Relaxed structures: amorphous SiO2/HfO2 with an oxide layer of 75% Ga and 25% Lu

Each slab has the added oxide between SiO2 below and HfO2 above. Learned potentials melted, quenched and relaxed it. DFT then relaxed only its middle, for up to 12 steps.

A slab (Ga6Hf24Lu2O108Si24), relaxed in r2SCAN:
164
Lattice="10.5 0 0 0 10.5 0 0 0 29" pbc="T T F"
O 8.869 8.301 5.395
O 10.175 5.834 5.516
O 6.502 7.397 5.642
O 6.655 10.052 5.645
O 0.759 0.532 5.652
O 0.396 3.266 5.698
O 6.299 2.237 5.781
O 8.28 4 5.796
O 0.887 8.255 5.957
Si 7.415 8.677 6.039
Si 10.03 7.358 6.083
Si 9.808 4.388 6.191
O 5.803 4.938 6.194
Si 6.811 3.659 6.388
Si 0.844 1.93 6.503
Si 6.358 0.833 6.626
Si 0.954 9.727 6.638
Si 6.037 6.415 6.837
O 2.39 1.992 7.066
O 4.859 0.7 7.342
O 2.43 9.941 7.306
O 7.738 0.859 7.525
O 4.779 7.23 7.479
O 9.678 7.114 7.646
O 10.222 1.77 7.703
O 7.6 8.695 7.681
O 10.159 9.803 7.66
Si 3.263 0.778 7.776
O 9.866 4.404 7.805
O 6.827 3.411 7.984
O 7.197 6.24 7.996
Si 9.21 0.554 8.172
Si 8.287 7.394 8.414
O 2.878 5.903 8.546
O 4.265 3.652 8.803
Si 3.914 7.117 8.822
Si 5.819 3.402 9.226
O 1.537 3.739 9.173
Si 0.064 4.449 9.263
Si 2.961 4.474 9.332
O 3.246 0.883 9.396
O 2.962 8.315 9.369
O 9.11 0.349 9.745
O 0.353 5.99 9.654
O 5.848 1.933 9.867
O 8.675 7.477 9.971
O 4.836 6.804 10.131
O 6.318 4.471 10.332
O 9.674 3.894 10.525
Si 10.075 6.982 10.672
Si 2.244 8.415 10.809
O 3.242 4.839 10.91
O 0.67 8.153 10.906
Si 3.125 0.797 11.017
Si 8.864 0.27 11.33
Si 5.958 1.586 11.439
Si 4.139 6.086 11.414
O 2.456 9.869 11.393
O 7.389 0.939 11.618
O 2.259 1.989 11.605
O 4.64 0.641 11.759
O 2.962 7.253 11.89
Si 6.343 4.393 11.968
O 9.812 6.114 11.996
Si 9.441 4.521 12.061
O 9.892 1.14 12.224
O 8.861 9.413 12.169
O 5.777 2.924 12.338
O 5.28 5.582 12.437
O 7.862 4.516 12.457
Ga 0.854 2.095 12.774
O 10.381 3.74 13.121
Ga 2.201 7.653 13.74
O 3.216 9.14 13.96
O 6.812 10.286 14.046
Hf 8.722 10.419 14.042
Hf 4.878 10.334 14.225
O 0.543 7.497 14.408
O 1.229 1.734 14.481
O 4.258 1.496 14.774
O 9.023 1.617 14.88
O 3.27 6.765 14.955
Hf 10.204 3.063 15.483
O 9.433 9.271 15.494
Ga 3.297 5.142 15.781
Si 0.179 8.252 15.829
O 1.799 4.091 15.867
O 4.877 4.338 15.937
Ga 3.385 8.415 15.931
Lu 2.68 1.871 16.029
O 4.944 9.412 15.971
O 8.805 4.1 16.204
O 1.604 8.992 16.254
O 10.132 7.586 17.19
O 0.502 2.461 17.292
O 6.917 0.222 17.748
O 3.13 0.347 17.652
O 3.259 5.543 17.706
O 6.838 8.072 17.693
O 3.637 8.187 17.733
O 3.375 2.966 17.812
Lu 8.656 9.333 17.844
Hf 5.108 4.317 17.921
O 6.922 5.202 17.93
O 0.052 10.393 17.94
Ga 8.634 4.383 18.017
O 10.405 5.11 18.04
Hf 5.351 9.349 18.082
Hf 1.639 4.138 18.174
Ga 1.724 9.575 18.202
O 8.651 2.665 18.839
O 5.5 2.692 19.025
Hf 10.442 1.462 19.178
Hf 10.377 6.755 19.244
O 1.562 7.99 19.198
Hf 3.421 1.548 19.3
Hf 7.053 1.456 19.295
Hf 6.961 6.785 19.287
Hf 3.405 6.896 19.323
O 8.733 7.919 19.439
O 1.594 2.716 19.599
O 5.208 7.983 19.63
O 5.111 0.224 19.695
O 5.013 5.46 19.677
O 1.778 0.222 19.782
O 8.714 0.25 19.756
O 8.643 5.431 19.774
O 1.749 5.504 19.777
O 3.423 1.37 21.398
O 6.928 1.374 21.402
O 10.42 1.375 21.399
O 3.425 6.62 21.408
O 6.931 6.623 21.407
O 10.424 6.625 21.411
O 3.423 4.094 21.596
O 6.928 4.097 21.602
O 10.427 4.098 21.607
O 3.428 9.343 21.593
O 6.932 9.345 21.596
O 10.427 9.345 21.599
Hf 1.676 5.212 21.894
Hf 5.176 5.211 21.888
Hf 8.678 5.214 21.895
Hf 1.678 10.46 21.878
Hf 5.179 10.461 21.882
Hf 8.679 10.464 21.885
Hf 3.424 2.622 22.984
Hf 6.926 2.625 22.989
Hf 10.425 2.622 22.989
Hf 3.429 7.877 22.988
Hf 6.93 7.877 22.989
Hf 10.428 7.879 22.994
O 1.673 1.329 23.35
O 5.175 1.33 23.355
O 8.675 1.332 23.359
O 1.677 3.771 23.421
O 5.172 3.771 23.412
O 8.675 3.773 23.421
O 1.678 6.583 23.365
O 5.181 6.581 23.359
O 8.677 6.584 23.369
O 1.681 9.026 23.412
O 5.179 9.023 23.41
O 8.679 9.028 23.416

A slab (Ga6Hf24Lu2O108Si24), relaxed in r2SCAN:
164
Lattice="10.5 0 0 0 10.5 0 0 0 29" pbc="T T F"
O 4.819 0.511 5.441
O 2.461 5.691 5.604
O 5.513 8.206 5.593
O 7.657 6.452 5.746
O 1.726 8.403 5.708
O 7.354 10.024 5.709
O 10.147 10.12 5.681
O 2.208 0.648 5.769
O 3.628 3.132 5.795
O 5.112 5.533 5.782
O 10.402 6.494 5.975
Si 5.764 9.775 6.036
Si 3.611 1.467 6.117
Si 3.704 4.766 6.207
Si 6.106 6.777 6.185
Si 1.471 6.856 6.242
Si 1.202 9.896 6.188
Si 8.765 9.824 6.526
Si 8.962 6.721 6.717
O 8.879 8.307 7.122
O 5.441 9.821 7.643
O 8.666 0.412 7.715
O 3.866 1.414 7.718
O 3.632 4.993 7.828
O 6.324 6.992 7.79
O 1.096 9.805 7.792
O 8.414 3.063 7.863
O 1.766 6.825 7.851
O 8.94 5.704 7.996
Si 5.03 0.634 8.535
Si 7.987 1.631 8.512
O 6.371 1.542 8.585
Si 3.048 6.274 8.673
Si 8.961 4.293 8.793
O 4.09 7.516 8.871
O 0.374 1.389 9.188
O 0.04 3.918 9.154
Si 5.692 7.401 9.205
Si 0.856 10.36 9.312
O 6.404 8.659 9.855
O 4.47 0.68 10.038
O 8.367 1.262 10.026
Si 0.633 2.728 10.082
O 2.505 5.79 10.093
O 5.894 6.074 10.146
O 10.308 9.432 10.182
O 8.233 4.164 10.264
O 2.244 2.53 10.433
O 2.111 10.406 10.374
Lu 8.065 9.704 10.485
Si 3.099 1.155 10.755
O 10.279 2.906 11.475
Si 2.575 6.331 11.612
Si 8.813 3.62 11.717
Si 5.565 5.974 11.719
Ga 0.234 8.633 11.835
O 1.632 7.573 11.92
O 9.075 7.788 11.861
O 4.137 6.75 11.951
O 3.58 1.338 12.296
O 5.299 4.468 12.256
O 7.398 10.356 12.281
O 2.2 5.034 12.514
O 8.919 5.053 12.533
O 6.79 6.646 12.559
O 7.967 2.542 12.655
Si 8.398 6.587 12.764
Si 7.379 1.113 13.225
Ga 3.74 4.415 13.151
O 0.549 9.798 13.355
Si 4.245 1.447 13.761
O 5.864 1.299 13.854
O 3.496 8.258 14.157
Ga 10.236 0.743 14.294
O 3.935 2.975 14.337
O 8.77 7.033 14.309
O 0.492 2.342 14.407
O 8.402 0.549 14.491
O 3.386 0.487 14.721
O 3.719 5.533 14.728
Hf 2.113 9.502 14.872
Si 3.243 7.016 15.127
O 9.702 4.439 15.42
Si 0.328 3.339 15.647
O 1.689 7.335 15.591
Hf 8.694 8.975 15.642
Ga 9.161 6.063 15.877
O 6.947 8.206 15.875
O 0.301 10.361 15.874
O 1.741 4.095 16.027
Hf 3.932 3.991 16.207
O 5.617 5.092 16.466
O 3.909 7.335 16.594
O 9.755 7.656 16.604
O 2.479 9.564 16.927
O 0.062 2.567 17.139
Hf 5.781 7.296 17.176
O 5.086 2.623 17.295
O 8.137 5.573 17.437
O 8.338 9.89 17.392
O 2.529 2.245 17.71
O 7.684 2.444 17.728
Hf 1.796 7.663 17.695
Hf 1.318 0.54 17.764
O 3.217 5.16 17.781
Lu 6.543 0.558 17.873
Hf 6.553 4.147 18.01
Hf 1.418 4.101 18.151
O 5.416 9.025 18.16
O 0.598 6.058 18.281
O 0.579 9.006 18.535
O 5.826 6.23 18.847
O 10.382 0.795 19.131
Hf 9.126 2.357 19.114
Hf 3.981 2.262 19.165
Hf 9.228 5.77 19.156
Hf 9.234 9.447 19.157
O 5.142 0.691 19.406
O 10.345 3.95 19.392
Ga 4.197 5.549 19.408
O 3.014 7.684 19.383
Ga 4.065 9.496 19.367
O 2.639 0.365 19.499
O 5.183 3.888 19.497
O 8.434 7.603 19.577
O 7.908 0.558 19.652
O 7.906 4.176 19.656
O 2.597 3.903 19.755
O 3.875 2.3 21.283
O 9.127 2.3 21.301
O 3.87 5.798 21.282
O 9.123 5.803 21.3
O 3.876 9.313 21.284
O 9.131 9.309 21.301
O 1.345 2.3 21.487
O 6.602 2.302 21.493
O 1.343 5.799 21.484
O 6.597 5.804 21.487
O 1.348 9.302 21.489
O 6.603 9.305 21.492
Hf 2.463 0.552 21.769
Hf 7.717 0.553 21.786
Hf 2.459 4.05 21.767
Hf 7.713 4.052 21.783
Hf 2.457 7.551 21.765
Hf 7.712 7.553 21.784
Hf 5.122 2.301 22.874
Hf 10.379 2.297 22.884
Hf 5.121 5.801 22.871
Hf 10.377 5.798 22.883
Hf 5.125 9.305 22.872
Hf 10.382 9.3 22.884
O 3.831 0.556 23.244
O 3.828 4.053 23.24
O 3.828 7.554 23.234
O 1.029 0.549 23.304
O 6.271 0.552 23.306
O 9.086 0.552 23.262
O 1.024 4.049 23.301
O 6.268 4.054 23.301
O 9.081 4.051 23.257
O 1.025 7.546 23.299
O 6.267 7.552 23.302
O 9.082 7.552 23.257

A slab (Ga6Hf24Lu2O108Si24), relaxed in r2SCAN:
164
Lattice="10.5 0 0 0 10.5 0 0 0 29" pbc="T T F"
O 3.032 5.545 5.376
O 1.016 7.548 5.411
O 3.666 2.724 5.453
O 10.329 9.98 5.602
O 8.821 7.913 5.678
O 4.324 0.111 5.838
O 6.169 8.656 5.801
O 1.853 0.997 5.984
O 6.963 6.157 6.041
O 3.54 8.05 6.039
O 9.912 2.078 6.098
Si 3.625 4.202 6.143
Si 2.386 6.914 6.058
Si 10.304 8.427 6.08
Si 3.38 1.358 6.305
Si 7.364 7.682 6.345
Si 0.332 0.782 6.42
Si 4.714 9.126 6.383
O 7.902 3.769 6.53
O 5.187 4.408 6.51
O 10.488 4.592 6.822
Si 6.7 4.818 6.887
Si 9.413 3.357 6.965
O 2.556 3.998 7.366
O 1.871 6.428 7.542
O 10.494 8.426 7.71
Si 1.29 4.928 7.778
O 3.558 1.579 7.912
O 7.48 7.823 7.944
O 0.295 0.471 8.023
O 4.841 9.188 7.984
O 6.401 1.813 8.152
O 9.469 2.91 8.526
O 6.757 5.049 8.499
Si 4.906 1.979 8.735
Si 10.331 9.633 8.799
O 4.723 3.605 9.126
O 8.696 9.912 9.062
O 0.927 4.546 9.321
Si 7.74 8.565 9.329
Lu 8.084 1.711 9.396
Si 4.943 9.636 9.521
O 4.832 0.729 9.812
Si 6.038 4.365 9.773
O 6.419 9.13 10.029
O 8.627 7.617 10.245
O 0.501 9.564 10.245
O 3.855 8.783 10.372
O 7.074 3.331 10.473
Si 0.158 4.073 10.691
O 5.65 5.472 10.943
O 9.735 2.746 11.043
O 9.641 5.314 11.005
Si 9.348 6.822 11.45
O 1.325 4.068 11.825
Si 0.615 9.196 11.845
O 7.123 0.906 11.871
O 0.177 7.631 11.905
Si 3.687 9.072 11.961
O 4.557 10.414 12.202
Lu 8.055 2.761 12.33
O 2.147 9.323 12.3
Si 5.157 5.211 12.469
O 3.561 5.273 12.617
O 8.342 6.757 12.689
Si 5.973 0.327 12.817
O 5.636 3.652 12.794
O 10.264 10.141 12.83
Si 2.343 4.246 13.043
O 4.309 7.999 12.972
O 3.139 2.802 13.257
O 5.916 6.005 13.722
Si 4.653 2.81 13.839
O 6.502 9.653 13.843
O 5.48 1.428 13.953
O 8.481 3.954 13.976
O 1.647 4.81 14.368
Hf 8.029 5.845 14.364
Ga 10.101 0.234 14.534
O 8.564 1.34 14.571
Hf 5.425 7.978 14.607
O 4.593 3.57 15.232
O 7.249 7.449 15.398
O 0.881 1.205 15.495
O 9.703 6.432 15.473
O 9.124 9.538 15.634
Hf 7.159 0.021 15.727
O 4.17 6.763 15.73
Ga 0.654 5.222 15.8
Hf 8.221 2.966 15.871
O 7.168 4.668 16.006
O 10.074 3.778 16.242
O 2.464 9.168 16.177
Hf 5.221 5.105 16.285
Ga 8.875 7.87 16.344
O 5.53 9.222 16.284
O 6.719 1.772 16.373
Ga 2.233 0.393 16.535
Ga 2.903 7.585 16.904
O 1.564 6.212 17.129
Ga 0.263 2.257 17.184
O 3.523 1.581 17.352
O 7.528 10.014 17.671
O 8.98 2.014 17.768
O 1.576 3.459 17.758
O 4.108 4.363 17.8
O 6.059 6.217 17.798
O 0.983 0.64 17.936
O 8.239 7.549 18.039
Si 3.096 3.066 18.084
Hf 6.183 8.486 18.21
O 4.043 7.709 18.379
O 0.88 7.967 18.972
Hf 7.848 0.879 19.12
O 6.23 1.976 19.249
Hf 0.95 6.038 19.177
Hf 4.498 1.032 19.427
Hf 4.609 5.996 19.383
Hf 7.69 6.063 19.364
Hf 0.93 9.873 19.408
O 3.335 2.627 19.605
O 9.639 5.273 19.627
O 6.026 9.992 19.68
O 2.685 5.349 19.817
O 2.856 10.17 19.846
O 6.225 4.787 19.873
O 6.251 7.397 19.914
O 9.533 10.261 19.859
O 0.941 0.908 21.479
O 4.448 0.91 21.474
O 7.951 0.904 21.483
O 0.937 6.156 21.479
O 4.447 6.155 21.475
O 7.943 6.154 21.479
O 0.941 3.631 21.667
O 4.444 3.634 21.668
O 7.942 3.627 21.668
O 0.946 8.883 21.67
O 4.449 8.885 21.659
O 7.951 8.88 21.67
Hf 2.692 4.751 21.96
Hf 6.195 4.752 21.962
Hf 9.691 4.75 21.96
Hf 2.698 10.003 21.957
Hf 6.202 10.003 21.957
Hf 9.698 10.003 21.968
Hf 0.944 2.167 23.059
Hf 4.446 2.168 23.057
Hf 7.944 2.166 23.063
Hf 0.942 7.417 23.059
Hf 4.445 7.42 23.052
Hf 7.944 7.415 23.061
O 2.7 0.879 23.424
O 6.196 0.879 23.426
O 9.699 0.878 23.439
O 2.693 6.131 23.425
O 6.196 6.129 23.431
O 9.692 6.126 23.431
O 2.693 3.319 23.488
O 6.193 3.32 23.492
O 9.692 3.318 23.488
O 2.699 8.57 23.482
O 6.193 8.571 23.482
O 9.695 8.568 23.495

A slab (Ga6Hf24Lu2O108Si24), relaxed in r2SCAN:
164
Lattice="10.5 0 0 0 10.5 0 0 0 28" pbc="T T F"
O 9.397 2.346 5.021
O 8.346 4.826 5.028
O 0.727 4.237 5.054
Si 9.644 3.925 5.423
O 1.41 1.772 5.491
O 10.32 10.194 5.512
O 6.551 6.678 5.635
O 3.377 3.662 5.698
Si 10.37 1.303 5.807
Si 1.814 3.294 5.901
O 2.364 9.515 6.016
Si 7.235 5.285 6.144
O 4.699 8.564 6.24
O 6.019 4.172 6.289
Si 0.819 9.331 6.467
O 4.219 6.012 6.559
Si 5.361 7.169 6.627
Si 4.443 4.417 6.682
O 0.429 7.787 6.795
O 9.6 4.135 7.01
Si 3.451 9.07 7.144
O 9.992 1.498 7.388
O 1.483 3.366 7.499
O 6.862 10.159 7.583
O 7.773 5.666 7.654
O 2.749 7.837 7.982
O 0.869 9.965 7.967
Si 0.24 4.218 8.128
Si 1.226 7.245 8.143
O 4.053 10.207 8.147
O 4.112 3.984 8.207
O 0.948 5.666 8.24
O 5.928 7.349 8.154
Si 10.428 0.563 8.642
Si 5.604 10.461 8.64
Si 7.318 6.749 8.753
O 8.332 8.02 8.759
Si 7.764 9.538 8.837
O 5.68 1.461 9.188
O 9.051 10.42 9.201
O 10.108 3.897 9.576
O 0.793 7.921 9.585
O 0.63 1.369 9.816
Si 3.883 3.721 9.768
O 6.423 9.576 9.817
O 2.957 2.397 9.918
O 3.387 5.174 10.334
O 7.269 6.174 10.275
O 2.383 10.175 10.298
Si 2.035 1.262 10.609
O 5.211 3.41 10.63
Si 1.82 8.692 10.598
O 3.183 7.84 10.655
Si 5.777 1.888 10.768
Si 10.254 3.754 11.208
Si 3.641 6.446 11.277
O 7.254 1.992 11.355
O 1.324 3.868 11.559
O 4.927 0.857 11.654
O 9.745 2.324 11.748
O 5.159 6.687 11.723
Si 6.695 6.181 11.793
O 1.03 8.67 12.04
O 8.709 10.377 12.009
O 9.462 4.885 12.059
O 2.117 1.298 12.231
Si 8.493 1.439 12.243
O 6.581 4.749 12.556
O 2.67 6.286 12.604
Lu 9.343 8.57 12.622
Ga 3.606 0.43 12.755
O 7.456 7.224 12.84
Ga 2.23 4.436 12.986
O 3.958 4.015 13.112
Ga 1.907 7.755 13.47
O 3.355 9.141 13.545
Si 5.404 4.401 13.643
O 10.386 6.905 13.637
O 8.299 1.735 13.839
Ga 10.011 5.101 13.79
O 5.834 3.046 14.421
O 4.228 0.659 14.53
O 1.196 4.525 14.488
O 9.617 9.384 14.613
O 5.527 5.666 14.707
Hf 6.729 7.248 14.874
O 5.636 8.859 14.953
Si 4.163 9.535 14.962
O 8.893 4.482 15.12
O 1.744 7.555 15.247
Hf 7.65 2.818 15.349
Ga 10.41 7.66 15.434
O 8.584 7.164 15.605
Ga 4.554 2.126 15.689
O 3.913 3.805 16.279
O 3.389 9.297 16.337
Hf 9.295 10.331 16.325
O 6.155 1.642 16.471
Lu 1.998 5.094 16.52
O 8.544 1.666 16.69
O 0.417 1.004 16.797
O 7.046 4.216 16.854
O 0.136 6.257 16.896
O 6.632 6.769 16.929
O 3.346 1.347 16.953
Hf 8.642 5.476 17.046
O 3.656 6.379 17.013
O 0.027 8.949 17.11
Hf 5.248 5.097 17.278
Hf 1.998 10.408 17.379
O 7.693 9.683 17.584
O 1.744 3.535 18.053
O 9.514 4.008 18.051
Hf 7.008 1.079 18.199
Hf 0.01 2.397 18.443
Hf 3.649 7.7 18.529
O 5.179 8.965 18.519
Hf 3.518 2.567 18.561
Hf 0.328 7.513 18.566
Hf 6.833 7.97 18.568
O 4.916 3.899 18.745
O 1.978 8.869 18.685
O 8.78 6.805 18.77
O 1.813 1.115 19.027
O 5.228 1.174 19.035
O 1.856 6.351 19.004
O 5.361 6.453 19.03
O 8.91 1.143 19.057
O 0.056 2.349 20.642
O 3.562 2.345 20.64
O 7.062 2.347 20.641
O 0.054 7.6 20.654
O 3.561 7.597 20.652
O 7.062 7.599 20.654
O 0.064 5.074 20.848
O 3.564 5.072 20.844
O 7.065 5.072 20.846
O 0.062 10.321 20.841
O 3.563 10.318 20.838
O 7.064 10.319 20.841
Hf 1.813 0.934 21.123
Hf 5.315 0.933 21.123
Hf 8.812 0.937 21.126
Hf 1.813 6.186 21.137
Hf 5.315 6.185 21.137
Hf 8.813 6.19 21.141
Hf 0.063 3.598 22.229
Hf 3.564 3.596 22.226
Hf 7.064 3.596 22.229
Hf 0.062 8.853 22.236
Hf 3.563 8.852 22.232
Hf 7.063 8.851 22.235
O 1.812 2.304 22.594
O 5.313 2.303 22.595
O 8.811 2.304 22.601
O 1.81 7.557 22.608
O 5.312 7.556 22.609
O 8.81 7.557 22.615
O 1.817 4.744 22.66
O 5.314 4.743 22.659
O 8.815 4.745 22.661
O 1.814 9.999 22.654
O 5.312 9.999 22.655
O 8.813 10 22.657

A slab (Ga6Hf24Lu2O108Si24), relaxed in r2SCAN:
164
Lattice="10.5 0 0 0 10.5 0 0 0 29" pbc="T T F"
O 9.19 0.723 5.381
O 6.332 1.3 5.36
O 3.861 0.31 5.524
O 1.359 10.039 5.607
O 3.289 8.157 5.787
O 3.444 5.372 5.94
Si 7.74 1.018 6.134
Si 4.929 1.329 6.214
Si 2.856 9.693 6.169
Si 10.483 0.13 6.252
O 4.402 2.863 6.294
Si 3.821 6.833 6.566
O 5.456 6.79 6.583
O 1.947 3.514 6.939
Si 3.469 4.04 6.889
O 7.414 4.981 6.853
O 8.003 7.577 6.949
O 7.447 10.14 6.916
O 0.426 1.409 7.122
O 7.867 2.301 7.121
O 9.841 3.925 7.087
O 9.927 9.384 7.125
Si 6.879 6.454 7.278
Si 0.567 2.962 7.513
Si 8.284 3.799 7.549
Si 8.409 9.022 7.554
O 5.157 0.792 7.747
O 3.045 9.826 7.8
O 3.082 6.84 8.044
O 3.98 4.497 8.394
O 5.314 8.679 8.568
Si 4.472 10.071 8.573
O 6.716 6.516 8.897
O 0.556 2.949 9.132
O 8.104 3.951 9.141
O 8.279 9.181 9.146
Si 3.401 5.783 9.241
Si 5.697 7.513 9.664
O 4.147 10.392 10.11
O 2.242 5.307 10.202
O 4.458 6.634 10.184
O 9.709 1.162 10.298
Si 0.584 2.031 10.451
Si 7.468 4.106 10.642
O 5.889 4.208 10.609
Si 7.74 9.218 10.63
O 1.765 0.94 10.677
O 6.504 8.212 10.894
O 7.276 0.249 10.954
O 3.88 2.349 11.013
Si 3.341 0.874 11.104
Si 8.484 1.241 11.327
O 8.036 2.796 11.505
O 9.054 8.947 11.499
O 8.003 5.312 11.652
O 0.51 3.038 11.762
O 0.335 6.907 11.777
Ga 4.778 3.594 11.881
Lu 1.323 5.096 11.991
Si 9.972 8.027 12.435
O 3.563 0.257 12.605
O 9.078 0.913 12.793
O 3.272 4.263 12.881
Si 8.373 5.653 13.193
O 5.889 3.4 13.291
O 8.644 7.293 13.292
O 0.237 8.94 13.504
Lu 9.766 2.807 13.59
O 9.799 4.972 13.55
Si 4.25 0.074 14.052
Ga 9.766 10.319 14.142
O 5.559 1.003 14.309
O 4.862 9.09 14.344
Si 6.278 2.433 14.477
Si 3.139 4.43 14.497
O 1.759 5.341 14.518
O 7.376 5.481 14.473
O 0.32 1.261 14.688
O 7.917 2.34 14.701
O 4.34 5.316 15.076
Ga 8.237 7.912 15.064
O 8.406 9.694 15.145
O 3.136 0.241 15.196
O 2.856 3.092 15.427
Ga 1.89 1.456 15.535
O 10.022 3.659 15.785
O 6.413 7.622 15.784
Si 4.94 8.522 15.841
O 5.927 3.173 15.889
Hf 0.386 5.431 15.909
O 9.723 7.113 15.899
Hf 6.031 5.345 15.997
O 3.486 7.855 16.206
Ga 8.492 2.953 16.362
O 5.258 9.378 17.231
O 7.581 4.343 17.298
O 1.602 1.454 17.401
O 1.481 4.361 17.408
O 0.931 6.677 17.542
O 7.906 1.702 17.598
O 5.321 6.518 17.63
O 4.589 4.179 17.672
O 4.575 1.611 17.771
Hf 2.918 3.019 17.939
O 8.169 6.753 17.872
Ga 9.809 7.828 17.913
Hf 2.465 8.035 17.869
Hf 6.174 2.855 18.025
O 0.737 9.162 18.081
O 8.503 9.224 18.139
Hf 6.655 8.093 18.193
O 3.031 9.615 18.998
Hf 1.262 0.382 19.076
Hf 4.702 0.197 19.165
Hf 8.107 0.388 19.162
O 9.844 4.301 19.208
Hf 1.037 5.334 19.21
Hf 8.158 5.32 19.234
Hf 4.671 5.481 19.249
O 2.949 6.865 19.448
O 2.861 4.291 19.542
O 6.367 4.261 19.525
O 6.385 9.606 19.521
O 9.944 1.125 19.597
O 2.861 1.616 19.663
O 6.384 1.587 19.666
O 9.999 6.884 19.67
O 6.389 6.849 19.781
O 1.165 0.418 21.321
O 4.661 0.419 21.323
O 8.163 0.418 21.322
O 1.165 5.669 21.325
O 4.662 5.668 21.326
O 8.16 5.67 21.326
O 1.162 2.94 21.514
O 4.662 2.941 21.519
O 8.163 2.941 21.517
O 1.162 8.19 21.517
O 4.665 8.193 21.515
O 8.161 8.19 21.52
Hf 2.912 1.822 21.807
Hf 6.412 1.823 21.807
Hf 9.912 1.822 21.806
Hf 2.913 7.073 21.809
Hf 6.411 7.071 21.812
Hf 9.912 7.072 21.811
Hf 1.163 4.406 22.904
Hf 4.662 4.406 22.907
Hf 8.162 4.406 22.905
Hf 1.163 9.657 22.903
Hf 4.664 9.657 22.904
Hf 8.163 9.656 22.905
O 2.911 0.446 23.279
O 6.413 0.441 23.274
O 9.912 0.442 23.275
O 2.91 3.255 23.333
O 6.413 3.251 23.336
O 9.913 3.253 23.334
O 2.912 5.697 23.282
O 6.409 5.692 23.282
O 9.913 5.693 23.279
O 2.914 8.507 23.332
O 6.412 8.5 23.341
O 9.913 8.503 23.337

A slab (Ga6Hf24Lu2O108Si24), relaxed in r2SCAN:
164
Lattice="10.5 0 0 0 10.5 0 0 0 29" pbc="T T F"
O 3.067 4.83 5.415
O 5.625 4.54 5.535
O 4.667 7.1 5.484
O 2.52 8.545 5.611
O 5.421 1.825 5.796
O 1.335 2.779 5.825
Si 4.436 5.567 5.929
O 0.04 7.7 5.945
O 4.965 9.688 5.928
O 0.708 10.421 5.868
O 9.241 5.176 6.056
Si 4.02 8.399 6.22
O 3.071 0.876 6.317
O 7.597 3.036 6.295
Si 1.106 8.886 6.328
Si 1.522 1.25 6.431
Si 5.995 3.208 6.4
Si 2.011 4.146 6.457
Si 4.64 0.647 6.562
Si 10.241 6.297 6.723
O 1.077 5.396 6.911
Si 8.636 4.002 7.025
O 4.352 5.691 7.55
O 9.753 3.099 7.766
O 2.792 3.655 7.811
O 3.855 8.33 7.85
O 5.402 3.393 7.925
O 1.115 1.322 7.976
O 1.316 8.785 7.955
O 5.012 0.699 8.146
O 9.558 6.74 8.143
O 7.817 4.798 8.181
Si 4.153 4.334 8.409
Si 10.461 2.067 8.784
Si 2.661 8.774 8.872
Si 8.626 5.834 9.111
O 3.073 10.186 9.516
O 9.446 1.129 9.61
Si 4.539 0.37 9.653
O 0.77 2.98 9.887
O 3.981 4.854 9.885
O 9.65 5.011 10.106
O 2.213 7.816 10.121
O 7.688 6.643 10.152
O 5.616 9.918 10.389
O 4.308 1.754 10.483
Si 10.422 3.875 10.909
Si 9.435 1.027 11.249
Si 4.121 5.384 11.385
O 5.544 6.103 11.542
Si 7.144 6.221 11.625
O 9.44 2.717 11.678
O 8.092 0.419 11.803
Si 2.237 7.79 11.766
O 0.253 0.398 11.855
Ga 6.438 10.316 11.926
Si 4.513 2.211 12.033
O 6.047 2.844 12.009
O 3.017 6.366 12.012
O 7.749 4.784 12.08
O 3.87 3.961 12.151
O 0.714 4.37 12.24
O 2.872 9.133 12.329
O 0.801 7.601 12.63
O 3.075 1.946 12.844
O 7.59 7.19 12.809
O 5.133 0.783 12.853
Si 6.854 3.785 13.009
Ga 2.234 3.605 13.114
Lu 1.837 0.261 13.166
Ga 9.796 3.325 13.531
O 6.471 9.278 13.586
O 9.208 8.866 13.772
O 0.827 2.404 14.004
O 7.941 3.002 13.957
O 5.89 4.616 13.98
Si 0.122 8.113 14.019
Si 7.711 8.27 14.006
Ga 5.132 10.365 14.479
O 2.796 4.395 14.701
O 1.123 9.258 14.687
O 3.446 9.97 15.044
O 9.768 4.445 15.059
O 10.437 7.103 15.268
Hf 4.674 4.524 15.573
O 7.666 7.782 15.55
O 6.186 0.562 15.703
O 2.835 7.407 15.782
Si 2.397 8.944 15.752
Lu 1.226 3.426 15.868
Hf 8.161 3.582 16.004
O 9.196 1.988 16.204
O 6.039 3.187 16.209
O 5.334 6.225 16.209
O 2.752 2.091 16.387
Ga 6.732 7 16.934
Hf 9.899 6.721 17.091
O 8.149 5.592 17.333
O 1.826 9.255 17.251
Hf 6.16 1.388 17.408
O 3.594 4.806 17.425
Ga 2.914 6.559 17.407
O 0.054 3.577 17.644
O 1.098 5.996 17.747
O 4.536 0.025 17.772
O 7.9 0.365 17.943
O 7.675 2.942 18.038
Hf 2.958 1.38 18.13
O 0.864 0.896 18.19
Hf 9.513 1.73 18.227
O 9.722 8.329 18.301
O 6.593 8.115 18.398
O 4.783 2.421 18.587
O 3.688 7.603 18.66
Hf 0.864 9.591 19.01
Hf 7.922 9.396 19.244
O 2.412 2.934 19.306
Hf 4.197 4.196 19.287
Hf 0.869 4.332 19.323
Hf 8.049 4.393 19.349
Hf 4.545 9.207 19.253
O 6.119 5.027 19.702
O 9.655 5.571 19.74
O 2.73 10.273 19.707
O 9.648 0.009 19.774
O 9.573 2.971 19.802
O 6.212 10.36 19.838
O 2.605 5.379 19.863
O 0.898 4.106 21.427
O 4.395 4.104 21.429
O 7.895 4.106 21.427
O 0.896 9.356 21.425
O 4.395 9.355 21.427
O 7.896 9.356 21.424
O 0.898 1.383 21.62
O 4.397 1.382 21.621
O 7.896 1.382 21.62
O 0.897 6.633 21.621
O 4.396 6.631 21.624
O 7.897 6.632 21.62
Hf 2.646 0.27 21.91
Hf 6.146 0.269 21.909
Hf 9.647 0.27 21.909
Hf 2.646 5.519 21.913
Hf 6.146 5.518 21.912
Hf 9.647 5.519 21.911
Hf 0.897 2.854 23.01
Hf 4.397 2.854 23.011
Hf 7.897 2.854 23.01
Hf 0.897 8.106 23.01
Hf 4.398 8.105 23.011
Hf 7.897 8.105 23.008
O 2.648 1.707 23.435
O 6.147 1.709 23.435
O 9.646 1.707 23.434
O 2.644 4.149 23.387
O 9.646 4.148 23.383
O 6.146 4.15 23.386
O 2.647 6.958 23.436
O 6.148 6.96 23.434
O 9.647 6.958 23.435
O 2.644 9.4 23.384
O 6.147 9.4 23.383
O 9.645 9.399 23.381
